Relaxed structures: Fm-3m Al(110) on R-3m Pt2Te3(0001)

5 cells of Al(110) on 4 of Pt2Te3(0001), with [001] along [1-210]; the film is strained by +0.9% and −1.1% in the plane and +0.2% along its normal. The learned potential PET-MAD placed the film on the substrate, for up to three pairs of terminations. DFT then relaxed up to 6 Å on each side of the interface, with the rest of the substrate held and the rest of the film rigid, and the same atoms of each slab alone.

The interface (Al45Pt16Te24), relaxed in r2SCAN+rVV10:
85
Lattice="4.0137 0 0 0 13.9038 0 0 0 43.2" pbc="T T F"
Te 4.003 2.313 7.415
Te 1.996 5.789 7.415
Te 4.003 9.265 7.415
Te 1.996 12.74 7.415
Pt 1.997 1.153 8.81
Pt 4.004 4.629 8.81
Pt 1.997 8.105 8.81
Pt 4.004 11.581 8.81
Te 1.996 3.472 10.185
Te 4.003 6.948 10.185
Te 1.996 10.424 10.185
Te 4.003 13.9 10.185
Te 0 2.317 12.882
Te 2.007 5.793 12.882
Te 0 9.269 12.882
Te 2.007 12.745 12.882
Pt 2.007 1.159 14.088
Pt 0 4.635 14.088
Pt 2.007 8.111 14.088
Pt 0 11.586 14.088
Pt 0 0 15.555
Pt 2.007 3.476 15.555
Pt 0 6.952 15.555
Pt 2.007 10.428 15.555
Te 0 2.317 16.76
Te 2.007 5.793 16.76
Te 0 9.269 16.76
Te 2.007 12.745 16.76
Te 2.006 1.159 19.328
Te 0.001 11.555 19.298
Te 0.002 4.637 19.397
Te 2.006 8.069 19.427
Pt 2.008 3.449 20.718
Pt 2.007 10.405 20.708
Pt 4.013 13.893 20.685
Pt 4.013 6.934 20.816
Te 2.007 12.733 22.004
Te 4.011 2.24 22.199
Te 2.007 5.778 22.231
Te 4.013 9.284 22.213
Al 2.023 1.572 24.468
Al 2.025 9.873 24.594
Al 2.024 4.325 24.681
Al 2.023 7.162 24.683
Al 2.024 12.671 24.691
Al 0.017 0.184 25.909
Al 0.017 2.933 25.965
Al 0.016 5.731 25.96
Al 0.017 8.515 26.01
Al 0.017 11.28 25.952
Al 2.024 1.55 27.416
Al 2.024 4.326 27.468
Al 2.024 7.118 27.483
Al 2.024 9.905 27.452
Al 2.024 12.683 27.463
Al 0.017 0.171 28.85
Al 0.017 2.927 28.86
Al 0.017 5.723 28.863
Al 0.017 8.514 28.872
Al 0.017 11.289 28.861
Al 2.024 1.554 30.313
Al 2.024 4.335 30.313
Al 2.024 7.116 30.313
Al 2.024 9.896 30.313
Al 2.024 12.677 30.313
Al 0.016 0.161 31.754
Al 0.016 2.942 31.754
Al 0.016 5.722 31.754
Al 0.016 8.503 31.754
Al 0.016 11.284 31.754
Al 2.024 1.549 33.123
Al 2.024 4.33 33.123
Al 2.024 7.111 33.123
Al 2.024 9.892 33.123
Al 2.024 12.672 33.123
Al 0.018 0.152 34.6
Al 0.018 2.933 34.6
Al 0.018 5.714 34.6
Al 0.018 8.494 34.6
Al 0.018 11.275 34.6
Al 2.026 1.54 35.919
Al 2.026 4.321 35.919
Al 2.026 7.102 35.919
Al 2.026 9.882 35.919
Al 2.026 12.663 35.919

The strained slab of Fm-3m Al(110) alone (Al45), relaxed in r2SCAN+rVV10:
45
Lattice="4.0137 0 0 0 13.9038 0 0 0 25.6" pbc="T T F"
Al 2.026 1.546 7.125
Al 2.026 4.326 7.125
Al 2.026 7.107 7.125
Al 2.026 9.888 7.125
Al 2.026 12.668 7.125
Al 0.019 0.155 8.437
Al 0.019 2.936 8.437
Al 0.019 5.717 8.437
Al 0.019 8.498 8.437
Al 0.019 11.279 8.437
Al 2.026 1.547 9.92
Al 2.026 4.327 9.92
Al 2.026 7.108 9.92
Al 2.026 9.889 9.92
Al 2.026 12.67 9.92
Al 0.02 0.157 11.326
Al 0.02 2.938 11.326
Al 0.02 5.719 11.326
Al 0.02 8.499 11.326
Al 0.02 11.28 11.326
Al 2.026 1.549 12.79
Al 2.026 4.33 12.79
Al 2.026 7.11 12.79
Al 2.026 9.891 12.79
Al 2.026 12.672 12.79
Al 0.019 0.156 14.231
Al 0.019 2.937 14.231
Al 0.019 5.717 14.231
Al 0.019 8.498 14.231
Al 0.019 11.279 14.231
Al 2.026 1.544 15.6
Al 2.026 4.325 15.6
Al 2.026 7.106 15.6
Al 2.026 9.886 15.6
Al 2.026 12.667 15.6
Al 0.02 0.147 17.077
Al 0.02 2.928 17.077
Al 0.02 5.708 17.077
Al 0.02 8.489 17.077
Al 0.02 11.27 17.077
Al 2.028 1.535 18.395
Al 2.028 4.316 18.395
Al 2.028 7.096 18.395
Al 2.028 9.877 18.395
Al 2.028 12.658 18.395
